Relaxed surfaces of NdMnB4 (Pbam)

Miller indices refer to the conventional cell with roughly a = 6.0 Å, b = 11.7 Å, c = 3.5 Å. A slab's termination, or an adsorbate's site, needn't be the most stable one. Unless it was free, the lattice is the bulk crystal's, which may come from another functional.

A (011) slab (128 B, 32 Mn and 32 Nd atoms), relaxed in r2SCAN with the first 72 atoms held:
192
Lattice="12.116 0 0 6.0187 12.2746 0 0 0 28.6435" pbc="T T F"
B 3.862 4.47 11.895
B 9.92 4.47 11.895
B 6.709 4.614 11.938
B 12.767 4.614 11.938
Mn 9.844 11.197 12.072
Mn 15.902 11.197 12.072
Nd 6.776 11.937 12.295
Nd 12.834 11.937 12.295
B 4.339 6.16 12.403
B 6.168 6.221 12.421
B 10.397 6.16 12.403
B 12.226 6.221 12.421
B 9.187 7.616 12.841
B 15.245 7.616 12.841
B 7.352 7.664 12.856
B 13.41 7.664 12.856
Nd 3.769 1.884 12.963
Nd 9.827 1.884 12.963
Mn 6.835 2.63 13.187
Mn 12.893 2.63 13.187
B 9.721 9.217 13.323
B 15.779 9.217 13.323
B 6.876 9.354 13.364
B 12.934 9.354 13.364
B 5.162 10.104 13.589
B 11.22 10.104 13.589
B 8.375 10.24 13.63
B 14.433 10.24 13.63
Mn 5.242 4.553 13.766
Mn 11.3 4.553 13.766
Nd 8.307 5.299 13.99
Nd 14.365 5.299 13.99
B 8.908 11.841 14.112
B 10.743 11.793 14.097
B 14.966 11.841 14.112
B 16.801 11.793 14.097
B 1.68 1.022 14.55
B 5.908 0.962 14.532
B 7.737 1.022 14.55
B 11.966 0.962 14.532
Nd 5.261 7.52 14.658
Nd 11.319 7.52 14.658
Mn 8.251 8.26 14.881
Mn 14.309 8.26 14.881
B 5.367 2.569 15.015
B 11.425 2.569 15.015
B 2.157 2.712 15.058
B 8.215 2.712 15.058
B 3.862 3.452 15.281
B 9.92 3.452 15.281
B 6.709 3.596 15.324
B 12.767 3.596 15.324
Mn 9.844 10.178 15.458
Mn 15.902 10.178 15.458
Nd 6.776 10.919 15.681
Nd 12.834 10.919 15.681
B 4.339 5.142 15.789
B 10.397 5.142 15.789
B 6.168 5.202 15.807
B 12.226 5.202 15.807
B 7.352 6.646 16.241
B 9.187 6.597 16.227
B 13.41 6.646 16.241
B 15.245 6.597 16.227
Nd 3.769 0.865 16.349
Nd 9.827 0.865 16.349
Mn 6.835 1.611 16.573
Mn 12.893 1.611 16.573
B 9.721 8.199 16.708
B 15.779 8.199 16.708
B 6.876 8.335 16.749
B 12.934 8.335 16.749
B 7.107 4.284 7.799
B 13.164 4.284 7.799
Nd 5.247 9.489 7.852
Nd 11.305 9.489 7.852
B 6.018 3.064 8.077
B 12.076 3.064 8.077
B 8.399 5.146 8.247
B 14.458 5.146 8.247
B 5.491 4.644 8.342
B 11.549 4.644 8.342
Mn 8.259 10.134 8.266
Mn 14.317 10.134 8.266
B 3.952 5.582 8.58
B 10.01 5.582 8.58
B 6.769 5.728 8.632
B 12.827 5.728 8.632
Nd 0.744 0.669 8.749
Nd 6.802 0.669 8.749
Mn 9.852 12.126 8.837
Mn 15.91 12.126 8.837
B 4.398 7.229 9.08
B 10.456 7.229 9.08
B 6.186 7.297 9.145
B 12.244 7.297 9.145
Nd 3.709 2.99 9.328
Nd 9.767 2.99 9.328
B 7.333 8.639 9.507
B 9.252 8.578 9.478
B 13.391 8.639 9.507
B 15.31 8.578 9.478
Mn 6.775 3.621 9.968
Mn 12.833 3.621 9.968
B 9.74 10.202 9.977
B 15.798 10.202 9.977
B 6.848 10.377 9.988
B 12.906 10.377 9.988
B 11.267 11.087 10.181
B 17.324 11.087 10.181
B 8.368 11.239 10.281
B 14.426 11.239 10.281
Mn 5.255 5.576 10.446
Mn 11.313 5.576 10.446
Nd 8.33 6.352 10.593
Nd 14.388 6.352 10.593
B 2.861 0.614 10.711
B 4.748 0.561 10.696
B 8.919 0.614 10.711
B 10.806 0.561 10.696
B 5.89 1.95 11.116
B 11.948 1.95 11.116
B 1.688 2.01 11.122
B 7.746 2.01 11.122
Nd 5.276 8.544 11.307
Nd 11.334 8.544 11.307
Mn 8.264 9.28 11.49
Mn 14.322 9.28 11.49
B 5.342 3.579 11.606
B 11.4 3.579 11.606
B 2.167 3.723 11.664
B 8.225 3.723 11.664
B 5.179 9.089 16.988
B 11.237 9.089 16.988
B 8.353 9.229 17.035
B 14.411 9.229 17.035
Mn 5.248 3.534 17.152
Mn 11.306 3.534 17.152
Nd 2.258 4.273 17.339
Nd 8.316 4.273 17.339
B 10.75 10.801 17.531
B 16.808 10.801 17.531
B 8.894 10.854 17.52
B 14.952 10.854 17.52
B 11.902 12.184 17.946
B 17.96 12.184 17.946
B 7.721 12.257 17.941
B 13.779 12.257 17.941
Nd 5.298 6.464 18.06
Nd 11.356 6.464 18.06
Mn 8.27 7.234 18.189
Mn 14.328 7.234 18.189
B 5.359 1.57 18.361
B 11.417 1.57 18.361
B 2.199 1.728 18.46
B 8.257 1.728 18.46
B 3.835 2.436 18.648
B 9.893 2.436 18.648
B 6.726 2.613 18.666
B 12.784 2.613 18.666
Mn 9.791 9.184 18.671
Mn 15.849 9.184 18.671
B 4.309 4.17 19.127
B 10.367 4.17 19.127
B 6.233 4.236 19.171
B 12.291 4.236 19.171
Nd 6.722 9.817 19.319
Nd 12.78 9.817 19.319
B 3.151 5.522 19.495
B 9.209 5.522 19.495
B 7.418 5.58 19.566
B 13.476 5.58 19.566
Mn 0.78 0.692 19.811
Mn 6.838 0.692 19.811
Nd 9.792 12.135 19.889
Nd 15.85 12.135 19.889
B 3.736 7.082 20.025
B 9.794 7.082 20.025
B 6.98 7.228 20.075
B 13.038 7.228 20.075
B 8.514 8.162 20.308
B 14.572 8.162 20.308
Mn 5.253 2.682 20.376
Mn 11.311 2.682 20.376
B 5.363 7.669 20.403
B 11.421 7.669 20.403
B 9.039 9.75 20.563
B 15.097 9.75 20.563
Nd 2.222 3.341 20.787
Nd 8.28 3.341 20.787
B 10.126 8.531 20.848
B 16.183 8.531 20.848
